Relaxed structures from a DFT study of interstitial H at the I2 stacking fault on (0001) in ZnO (P63mc)

They can include metastable forms and reference structures, such as a clean host or a free molecule. Learned potentials proposed many of the starting structures, and made any amorphous part.

A guest at one site (HO120Zn120, charge +1), relaxed in r2SCAN:
241
Lattice="9.7068 -5.6042 0 0 11.2085 0 -1.6178 -0.934 26.0828" pbc="T T T"
Zn 7.981 -2.739 0.064
Zn 1.727 2.865 0.064
Zn 0 11.084 0.063
O 4.856 -2.803 1.952
O 8.084 -2.798 1.999
O 0 -0.005 1.999
O 3.236 0.001 1.957
O 6.474 0 1.952
O 1.624 2.806 2
O 4.851 2.801 1.952
O 8.089 2.806 1.952
O 0.001 5.605 1.957
O 3.233 5.604 1.952
O 6.472 5.605 1.957
O 1.619 8.41 1.952
Zn 6.458 -3.744 2.623
Zn 1.632 -0.941 2.622
Zn 4.857 -0.935 2.598
Zn 8.09 -0.917 2.623
Zn 0 1.869 2.629
Zn 3.25 1.86 2.623
Zn 6.472 1.869 2.598
Zn 1.618 4.688 2.623
Zn 4.851 4.669 2.598
Zn 8.075 4.663 2.622
Zn 0 7.477 2.598
Zn 3.236 7.473 2.598
O 6.469 -3.737 4.584
O 1.621 -0.935 4.584
O 4.854 -0.933 4.567
O 8.09 -0.93 4.584
O 0.001 1.869 4.589
O 3.239 1.868 4.584
O 6.472 1.869 4.566
O 1.619 4.675 4.584
O 4.854 4.671 4.566
O 8.087 4.669 4.583
O 0 7.474 4.567
O 3.236 7.473 4.566
Zn 4.85 -2.799 5.214
Zn 8.087 -2.8 5.22
Zn 0 -0.002 5.219
Zn 3.24 -0.002 5.22
Zn 6.468 0.003 5.214
Zn 1.621 2.805 5.22
Zn 4.859 2.806 5.214
Zn 8.09 2.798 5.215
Zn 0 5.61 5.22
Zn 3.241 5.608 5.214
Zn 6.468 5.603 5.22
Zn 1.618 8.402 5.214
O 4.853 -2.801 7.183
O 8.088 -2.802 7.188
O 0 0 7.188
O 3.237 0 7.188
O 6.471 0.001 7.183
O 1.619 2.803 7.188
O 4.856 2.804 7.183
O 8.089 2.802 7.183
O 0 5.606 7.188
O 3.238 5.606 7.183
O 6.471 5.605 7.188
O 1.618 8.406 7.183
Zn 6.471 -3.736 7.82
Zn 1.618 -0.934 7.818
Zn 4.855 -0.934 7.819
Zn 8.089 -0.934 7.818
Zn 0 1.868 7.82
Zn 3.238 1.87 7.817
Zn 6.472 1.868 7.818
Zn 1.62 4.672 7.817
Zn 4.854 4.671 7.821
Zn 8.089 4.67 7.82
Zn 0 7.474 7.819
Zn 3.236 7.474 7.818
O 6.472 -3.736 9.793
O 1.616 -0.932 9.791
O 4.852 -0.934 9.791
O 8.089 -0.936 9.791
O 0 1.868 9.793
O 3.238 1.871 9.79
O 6.473 1.866 9.79
O 1.621 4.672 9.79
O 4.857 4.672 9.793
O 8.089 4.671 9.793
O 0 7.471 9.791
O 3.235 7.475 9.79
Zn 4.854 -2.802 10.419
Zn 8.09 -2.803 10.425
Zn -0.001 0.001 10.425
Zn 3.234 0.003 10.416
Zn 6.472 -0.002 10.418
Zn 1.619 2.803 10.417
Zn 4.857 2.803 10.418
Zn 8.089 2.803 10.419
Zn 0.001 5.602 10.416
Zn 3.238 5.607 10.418
Zn 6.474 5.606 10.426
Zn 1.616 8.408 10.417
O 4.853 -2.802 12.4
O 8.089 -2.805 12.408
O -0.003 0.002 12.408
O 3.231 0.004 12.398
O 6.47 -0.006 12.399
O 1.619 2.803 12.399
O 4.86 2.804 12.399
O 8.089 2.802 12.4
O 0.001 5.598 12.398
O 3.241 5.609 12.399
O 6.474 5.606 12.409
O 1.612 8.409 12.399
Zn 8.09 -4.67 13.042
Zn 3.233 -1.866 13.013
Zn 6.47 -1.872 13.03
Zn 1.615 0.938 13.029
Zn 4.854 0.934 13.014
Zn 8.09 0.931 13.013
Zn 0.002 3.732 13.029
Zn 3.238 3.738 13.012
Zn 6.476 3.737 13.03
Zn 1.618 6.538 13.014
Zn 4.857 6.542 13.03
Zn -0.004 9.342 13.029
O 8.089 -4.67 15.033
O 3.234 -1.867 14.997
O 6.47 -1.876 15.019
O 1.612 0.94 15.018
O 4.854 0.934 14.999
O 8.089 0.932 14.997
O 0.002 3.728 15.018
O 3.237 3.737 14.997
O 6.479 3.739 15.019
O 1.618 6.538 14.999
O 4.86 6.544 15.019
O -0.008 9.343 15.018
Zn 1.62 -0.935 15.613
Zn 4.849 -0.932 15.616
Zn 8.089 -0.932 15.614
Zn 3.24 1.872 15.615
Zn 6.473 1.863 15.615
Zn 1.623 4.672 15.615
Zn 4.851 4.669 15.614
Zn -0.001 7.467 15.615
Zn 3.232 7.476 15.615
Zn 6.474 -3.738 15.654
Zn -0.003 1.866 15.654
Zn 8.089 4.674 15.654
O 1.626 -0.939 17.596
O 4.846 -0.931 17.598
O 8.089 -0.925 17.596
O 3.242 1.872 17.598
O 6.472 1.86 17.598
O 1.625 4.673 17.598
O 4.845 4.665 17.596
O -0.001 7.464 17.598
O 3.229 7.477 17.598
O 6.479 -3.741 17.654
O -0.008 1.863 17.653
O 8.089 4.679 17.653
Zn 3.24 -1.871 18.226
Zn 6.469 -1.844 18.199
Zn 1.639 0.924 18.2
Zn 4.853 0.934 18.22
Zn 8.089 0.939 18.226
Zn 3.231 3.733 18.226
Zn 6.452 3.722 18.199
Zn 0.002 3.76 18.2
Zn 1.618 6.538 18.22
Zn 4.832 6.528 18.199
Zn 0.02 9.327 18.199
Zn 8.089 -4.67 18.279
O 3.245 -1.874 20.209
O 6.469 -1.827 20.187
O 1.655 0.915 20.187
O 4.853 0.934 20.203
O 8.089 0.945 20.209
O 3.226 3.73 20.209
O 6.436 3.713 20.187
O 0.002 3.777 20.187
O 1.618 6.538 20.203
O 4.817 6.519 20.187
O 0.035 9.318 20.187
O 8.089 -4.67 20.347
Zn 6.363 -3.674 20.729
Zn 0.108 1.93 20.73
Zn 8.089 4.545 20.729
Zn 1.632 -0.943 20.836
Zn 4.842 -0.92 20.84
Zn 8.089 -0.918 20.836
Zn 3.254 1.87 20.84
Zn 6.464 1.851 20.84
Zn 1.629 4.685 20.84
Zn 4.839 4.662 20.835
Zn 0.007 7.455 20.84
Zn 3.217 7.475 20.84
Zn 8.089 -4.671 22.607
O 6.44 -3.718 22.762
O 1.614 -0.932 22.814
O 4.852 -0.935 22.818
O 8.089 -0.939 22.814
O 0.031 1.886 22.763
O 3.235 1.869 22.818
O 6.472 1.867 22.818
O 8.089 4.633 22.762
O 1.619 4.67 22.818
O 4.857 4.672 22.814
O -0.001 7.472 22.817
O 3.236 7.473 22.817
Zn 3.235 -1.868 23.45
Zn 6.471 -1.86 23.448
Zn 1.625 0.93 23.448
Zn 4.853 0.934 23.447
Zn 8.089 0.933 23.45
Zn 0 3.744 23.448
Zn 3.236 3.737 23.45
Zn 6.464 3.732 23.447
Zn 1.618 6.538 23.447
Zn 4.846 6.534 23.447
Zn 0.007 9.336 23.447
H 8.091 -4.665 24.686
O 3.235 -1.867 25.425
O 6.472 -1.868 25.422
O 1.617 0.934 25.422
O 4.854 0.934 25.421
O 8.089 0.934 25.425
O -0.001 3.736 25.422
O 3.236 3.737 25.425
O 6.471 3.738 25.422
O 1.618 6.539 25.421
O 4.855 6.538 25.422
O 0 9.342 25.422
O 8.09 -4.669 25.65
Zn 1.622 -0.936 26.072
Zn 4.847 -0.925 26.066
Zn 3.247 1.87 26.066
Zn 6.468 1.858 26.065
Zn -1.617 4.675 26.072
Zn 1.625 4.68 26.066
Zn 4.85 4.668 26.072
Zn 0.004 7.462 26.066
Zn 3.225 7.474 26.065

A guest at one site (HO120Zn120, charge +1), relaxed in r2SCAN:
241
Lattice="9.7068 -5.6042 0 0 11.2085 0 -1.6178 -0.934 26.0828" pbc="T T T"
Zn 3.243 -0.007 0
Zn 6.482 5.604 0
Zn 6.468 -0.067 0.07
Zn 8.147 2.841 0.07
O 4.868 2.795 1.949
O 4.862 -2.806 1.958
O 8.099 -2.805 1.957
O 0.009 -0.002 1.958
O 3.245 -0.003 1.962
O 6.48 -0.014 2.009
O 1.63 2.799 1.956
O 8.107 2.804 2.009
O 0.008 5.601 1.957
O 3.246 5.598 1.956
O 6.48 5.601 1.962
O 1.627 8.401 1.957
Zn 6.48 -3.737 2.606
Zn 1.625 -0.938 2.606
Zn 4.848 -0.948 2.626
Zn 8.112 -0.946 2.626
Zn 0.012 1.866 2.604
Zn 3.248 1.866 2.605
Zn 6.478 1.866 2.621
Zn 1.628 4.666 2.604
Zn 4.863 4.663 2.605
Zn 8.1 4.684 2.626
Zn 0.023 7.461 2.626
Zn 3.245 7.466 2.604
O 6.478 -3.738 4.572
O 1.624 -0.936 4.572
O 4.856 -0.938 4.587
O 8.1 -0.938 4.586
O 0.008 1.867 4.57
O 3.243 1.867 4.57
O 6.477 1.867 4.584
O 1.625 4.668 4.57
O 4.86 4.667 4.571
O 8.096 4.673 4.587
O 0.011 7.468 4.587
O 3.243 7.469 4.57
Zn 4.859 -2.808 5.219
Zn 8.096 -2.809 5.219
Zn 0.01 0.001 5.219
Zn 3.239 0.001 5.218
Zn 6.478 -0.003 5.218
Zn 1.625 2.801 5.213
Zn 4.858 2.801 5.219
Zn 8.097 2.801 5.218
Zn 0.011 5.6 5.224
Zn 3.242 5.602 5.212
Zn 6.474 5.604 5.218
Zn 1.629 8.407 5.219
O 4.856 -2.803 7.187
O 8.093 -2.804 7.187
O 0.005 0.001 7.187
O 3.238 0.001 7.186
O 6.474 0 7.187
O 1.622 2.802 7.182
O 4.856 2.802 7.187
O 8.092 2.802 7.187
O 0.005 5.603 7.191
O 3.239 5.604 7.181
O 6.473 5.604 7.186
O 1.623 8.407 7.186
Zn 6.475 -3.737 7.82
Zn 1.622 -0.933 7.822
Zn 4.856 -0.934 7.819
Zn 8.091 -0.935 7.82
Zn 0.005 1.869 7.821
Zn 3.238 1.869 7.821
Zn 6.474 1.868 7.82
Zn 1.623 4.669 7.821
Zn 4.856 4.67 7.82
Zn 8.093 4.671 7.818
Zn 0.004 7.473 7.818
Zn 3.239 7.47 7.82
O 6.471 -3.735 9.792
O 1.619 -0.931 9.793
O 4.853 -0.932 9.792
O 8.088 -0.931 9.793
O 0.001 1.871 9.793
O 3.235 1.87 9.793
O 6.471 1.87 9.792
O 1.618 4.671 9.793
O 4.853 4.671 9.792
O 8.09 4.673 9.791
O 0.001 7.475 9.791
O 3.236 7.473 9.792
Zn 4.854 -2.8 10.419
Zn 8.088 -2.8 10.42
Zn 0.001 0.003 10.421
Zn 3.237 0.003 10.424
Zn 6.47 0.003 10.423
Zn 1.618 2.804 10.424
Zn 4.853 2.803 10.423
Zn 8.09 2.804 10.418
Zn 0 5.607 10.418
Zn 3.236 5.605 10.423
Zn 6.471 5.605 10.419
Zn 1.619 8.409 10.419
O 4.851 -2.798 12.401
O 8.083 -2.798 12.401
O -0.002 0.006 12.404
O 3.233 0.006 12.406
O 6.466 0.005 12.405
O 1.614 2.806 12.406
O 4.849 2.805 12.406
O 8.086 2.805 12.4
O -0.004 5.61 12.4
O 3.232 5.606 12.404
O 6.467 5.606 12.4
O 1.616 8.412 12.401
Zn 8.083 -4.667 13.023
Zn 3.234 -1.864 13.024
Zn 6.467 -1.863 13.028
Zn 1.615 0.939 13.03
Zn 4.85 0.938 13.034
Zn 8.085 0.938 13.027
Zn -0.007 3.742 13.02
Zn 3.232 3.739 13.031
Zn 6.469 3.738 13.024
Zn 1.614 6.544 13.023
Zn 4.85 6.543 13.023
Zn -0.004 9.344 13.022
O 8.078 -4.666 15.009
O 3.233 -1.862 15.01
O 6.463 -1.861 15.014
O 1.612 0.941 15.02
O 4.845 0.941 15.023
O 8.081 0.94 15.014
O -0.012 3.745 15.006
O 3.228 3.741 15.02
O 6.467 3.738 15.01
O 1.61 6.549 15.009
O 4.847 6.546 15.009
O -0.008 9.345 15.008
Zn 6.463 -3.729 15.629
Zn 1.612 -0.935 15.619
Zn 4.847 -0.93 15.635
Zn 8.08 -0.927 15.632
Zn -0.014 1.878 15.616
Zn 3.228 1.874 15.64
Zn 6.466 1.874 15.635
Zn 1.604 4.68 15.616
Zn 4.853 4.678 15.619
Zn 8.082 4.675 15.626
Zn -0.009 7.479 15.629
Zn 3.23 7.479 15.626
O 6.46 -3.725 17.614
O 1.611 -0.941 17.603
O 4.845 -0.927 17.623
O 8.076 -0.925 17.617
O -0.023 1.882 17.6
O 3.222 1.878 17.637
O 6.462 1.874 17.623
O 1.596 4.686 17.6
O 4.857 4.682 17.604
O 8.079 4.675 17.61
O -0.014 7.479 17.613
O 3.228 7.481 17.61
Zn 8.075 -4.667 18.22
Zn 3.227 -1.864 18.232
Zn 6.464 -1.862 18.233
Zn 1.582 0.927 18.184
Zn 4.851 0.937 18.224
Zn 8.082 0.94 18.233
Zn -0.012 3.745 18.224
Zn 6.465 3.744 18.232
Zn 3.225 3.773 18.184
Zn 4.844 6.548 18.223
Zn 1.609 6.552 18.22
Zn -0.011 9.347 18.223
O 8.072 -4.674 20.205
O 3.235 -1.855 20.222
O 6.462 -1.859 20.224
O 1.565 0.924 20.178
O 8.078 0.94 20.224
O 4.824 0.953 20.236
O -0.009 3.743 20.213
O 6.461 3.733 20.222
O 3.22 3.789 20.178
O 4.841 6.544 20.208
O 1.614 6.558 20.205
O -0.009 9.351 20.208
Zn 3.166 1.91 20.611
Zn 6.459 -3.738 20.811
Zn 1.608 -0.934 20.824
Zn 4.848 -0.923 20.829
Zn 8.083 -0.929 20.834
Zn -0.032 1.875 20.821
Zn 6.46 1.87 20.829
Zn 1.597 4.697 20.821
Zn 4.85 4.681 20.824
Zn 8.08 4.672 20.832
Zn -0.003 7.486 20.812
Zn 3.232 7.482 20.832
O 3.041 1.983 22.689
O 6.477 -3.785 22.797
O 4.888 -0.965 22.829
O 1.639 -0.932 22.812
O 8.079 -0.927 22.826
H 3.868 1.508 22.828
O -0.028 1.878 22.807
O 6.516 1.856 22.83
O 8.096 4.65 22.817
O 1.597 4.693 22.807
O 4.863 4.653 22.812
O 0.047 7.495 22.797
O 3.258 7.479 22.817
Zn 6.528 -1.971 23.448
Zn 8.208 0.939 23.447
Zn 8.087 -4.7 23.452
Zn 3.24 -1.874 23.468
Zn 1.508 0.89 23.475
Zn -0.001 3.739 23.452
Zn 6.479 3.738 23.468
Zn 3.22 3.857 23.476
Zn 4.857 6.527 23.453
Zn 1.644 6.558 23.452
Zn 0.013 9.346 23.453
Zn 5.448 0.592 23.746
O 8.101 -4.67 25.424
O 3.244 -1.872 25.436
O 6.473 -1.866 25.42
O 1.635 0.932 25.421
O 8.09 0.934 25.42
O 0.007 3.734 25.423
O 3.248 3.726 25.421
O 6.481 3.734 25.437
O 1.626 6.53 25.424
O 4.863 6.532 25.426
O 0.011 9.338 25.426
O 4.903 0.907 25.519
Zn 6.482 -3.746 26.076
Zn -1.602 -0.93 26.075
Zn 0.007 1.87 26.077
Zn 3.246 1.864 26.069
Zn -1.608 4.666 26.076
Zn 1.621 4.666 26.077
Zn 0.016 7.471 26.076
Zn 3.242 7.46 26.075

A guest at one site (HO120Zn120, charge +1), relaxed in r2SCAN:
241
Lattice="9.7068 -5.6042 0 0 11.2085 0 -1.6178 -0.934 26.0828" pbc="T T T"
Zn 0.002 0.002 0.006
O 4.855 -2.801 1.958
O 8.098 -2.803 1.979
O 0.002 0.002 1.991
O 3.231 -0.003 1.978
O 6.473 0.002 1.96
O 1.612 2.801 1.978
O 4.854 2.804 1.958
O 8.089 2.812 1.979
O 0.001 5.607 1.958
O 3.237 5.606 1.96
O 6.479 5.601 1.979
O 1.62 8.416 1.979
Zn 6.469 -3.732 2.573
Zn 1.616 -0.93 2.612
Zn 4.858 -0.935 2.575
Zn 8.091 -0.927 2.575
Zn 0.002 1.866 2.612
Zn 3.24 1.872 2.573
Zn 6.468 1.868 2.575
Zn 1.619 4.677 2.575
Zn 4.851 4.669 2.575
Zn 8.094 4.674 2.612
Zn 0.002 7.471 2.573
Zn 3.241 7.472 2.575
O 6.464 -3.729 4.556
O 1.611 -0.927 4.612
O 4.861 -0.936 4.557
O 8.091 -0.924 4.557
O 0.002 1.86 4.612
O 3.246 1.875 4.556
O 6.466 1.866 4.557
O 1.619 4.68 4.557
O 4.849 4.668 4.557
O 8.099 4.677 4.613
O 0.002 7.464 4.556
O 3.244 7.471 4.557
Zn 4.85 -2.797 5.185
Zn 8.071 -2.787 5.159
Zn 0.002 0.002 5.239
Zn 3.258 0.012 5.159
Zn 6.473 0.002 5.18
Zn 1.639 2.817 5.159
Zn 4.86 2.807 5.185
Zn 8.089 2.78 5.159
Zn 0.002 5.601 5.185
Zn 3.237 5.606 5.18
Zn 6.452 5.617 5.159
Zn 1.621 8.385 5.159
O 8.056 -2.778 7.147
O 3.274 0.021 7.146
O 1.654 2.826 7.146
O 8.089 2.763 7.146
O 6.436 5.625 7.146
O 1.621 8.367 7.146
O 4.845 -2.794 7.168
O 6.473 0.002 7.162
O 4.865 2.81 7.168
O 0.002 5.595 7.168
O 3.237 5.606 7.162
O 0.002 0.002 7.307
Zn 1.727 -0.994 7.69
Zn 0.002 1.994 7.69
Zn 7.983 4.61 7.69
Zn 6.458 -3.726 7.794
Zn 4.873 -0.934 7.8
Zn 8.083 -0.915 7.8
Zn 3.252 1.878 7.794
Zn 6.462 1.855 7.8
Zn 1.626 4.689 7.8
Zn 4.837 4.67 7.8
Zn 0.002 7.458 7.794
Zn 3.248 7.46 7.8
Zn 0.002 0.002 9.571
O 1.652 -0.951 9.723
O 0.002 1.908 9.723
O 8.058 4.653 9.723
O 6.476 -3.736 9.772
O 4.855 -0.933 9.778
O 8.091 -0.932 9.778
O 3.234 1.868 9.772
O 6.473 1.87 9.778
O 1.619 4.672 9.778
O 4.855 4.672 9.778
O 0.002 7.478 9.772
O 3.238 7.475 9.778
Zn 4.855 -2.8 10.41
Zn 8.082 -2.796 10.409
Zn 3.245 0.008 10.409
Zn 6.473 0.002 10.41
Zn 1.629 2.808 10.409
Zn 4.855 2.804 10.41
Zn 8.092 2.794 10.409
Zn 0.002 5.606 10.41
Zn 3.237 5.606 10.41
Zn 6.465 5.612 10.409
Zn 1.618 8.399 10.409
H 0.002 0.002 11.662
O 4.858 -2.802 12.39
O 8.093 -2.799 12.389
O 3.237 -0.001 12.389
O 6.473 0.002 12.389
O 1.617 2.805 12.389
O 4.852 2.802 12.39
O 8.088 2.805 12.389
O 0.002 5.609 12.39
O 3.237 5.606 12.389
O 6.473 5.603 12.389
O 1.622 8.409 12.389
O 0.002 0.001 12.627
Zn 3.245 -1.871 13.039
Zn 6.466 -1.858 13.036
Zn 4.866 0.938 13.036
Zn 8.087 0.925 13.036
Zn 0.002 3.747 13.039
Zn 3.244 3.747 13.036
Zn 6.465 3.733 13.039
Zn 1.624 6.529 13.036
Zn 4.844 6.542 13.036
Zn 7.979 -4.604 13.116
Zn 1.732 1 13.116
Zn 0.002 9.213 13.116
O 3.236 -1.866 15.011
O 6.472 -1.867 15.009
O 4.854 0.936 15.009
O 8.092 0.935 15.009
O 0.002 3.736 15.011
O 3.238 3.737 15.009
O 6.474 3.739 15.01
O 1.619 6.54 15.009
O 4.855 6.541 15.009
O 8.083 -4.664 15.056
O 1.627 0.94 15.056
O 0.002 9.333 15.056
Zn 6.453 -3.723 15.683
Zn 1.628 -0.937 15.68
Zn 4.855 -0.931 15.657
Zn 8.089 -0.933 15.657
Zn 0.002 1.879 15.68
Zn 3.257 1.881 15.684
Zn 6.474 1.869 15.657
Zn 1.621 4.671 15.657
Zn 4.855 4.673 15.657
Zn 8.082 4.667 15.679
Zn 0.002 7.451 15.683
Zn 3.236 7.473 15.657
O 6.469 -3.732 17.643
O 1.621 -0.933 17.642
O 4.855 -0.932 17.625
O 8.09 -0.933 17.625
O 0.002 1.871 17.642
O 3.241 1.872 17.643
O 6.473 1.869 17.625
O 1.62 4.672 17.625
O 4.855 4.672 17.625
O 8.089 4.671 17.641
O 0.002 7.469 17.643
O 3.237 7.474 17.625
Zn 8.089 -4.668 18.275
Zn 3.241 -1.869 18.273
Zn 6.473 -1.862 18.273
Zn 1.621 0.937 18.276
Zn 4.86 0.933 18.274
Zn 8.086 0.933 18.273
Zn 0.001 3.743 18.273
Zn 3.237 3.743 18.274
Zn 6.468 3.735 18.272
Zn 1.624 6.537 18.274
Zn 4.85 6.537 18.273
Zn 0.001 9.34 18.275
O 8.09 -4.669 20.244
O 3.239 -1.867 20.242
O 6.473 -1.865 20.242
O 1.62 0.936 20.245
O 4.857 0.936 20.242
O 8.089 0.935 20.242
O 0.001 3.739 20.242
O 3.238 3.739 20.242
O 6.472 3.737 20.24
O 1.621 6.54 20.242
O 4.854 6.539 20.242
O 0.001 9.342 20.244
Zn 6.472 -3.734 20.874
Zn 1.619 -0.933 20.874
Zn 4.855 -0.932 20.876
Zn 8.091 -0.932 20.877
Zn 0.001 1.87 20.874
Zn 3.238 1.87 20.875
Zn 6.474 1.871 20.877
Zn 1.62 4.672 20.876
Zn 4.856 4.672 20.877
Zn 8.09 4.671 20.875
Zn 0.001 7.473 20.874
Zn 3.238 7.474 20.877
O 6.473 -3.736 22.847
O 1.617 -0.933 22.848
O 4.855 -0.932 22.849
O 0 1.868 22.848
O 3.236 1.869 22.849
O 6.474 1.872 22.849
O 1.619 4.672 22.849
O 4.857 4.672 22.849
O 8.09 4.672 22.848
O 0.001 7.475 22.847
O 8.09 -0.931 22.851
O 3.238 7.473 22.851
Zn 8.09 -4.67 23.478
Zn 3.235 -1.865 23.473
Zn 6.473 -1.869 23.472
Zn 1.618 0.935 23.475
Zn 4.856 0.937 23.472
Zn 8.091 0.938 23.477
Zn 0.002 3.736 23.472
Zn 3.239 3.739 23.472
Zn 6.475 3.739 23.48
Zn 1.617 6.541 23.472
Zn 4.857 6.539 23.477
Zn 0 9.343 23.478
O 3.233 -1.864 25.45
O 6.472 -1.871 25.45
O 4.859 0.938 25.45
O 0.002 3.734 25.45
O 3.241 3.741 25.45
O 1.615 6.542 25.45
O 8.09 -4.673 25.456
O 1.616 0.934 25.454
O 8.091 0.939 25.455
O 6.476 3.74 25.457
O 4.858 6.538 25.455
O -0.002 9.344 25.456
Zn 3.237 -3.734 26.061
Zn 6.476 -3.736 26.078
Zn 1.616 -0.934 26.077
Zn 4.855 -0.932 26.062
Zn -0.002 1.868 26.077
Zn 3.237 1.87 26.061
Zn 6.473 1.874 26.078
Zn -1.616 4.671 26.061
Zn 1.619 4.672 26.062
Zn 4.858 4.67 26.078
Zn 0.001 7.478 26.078
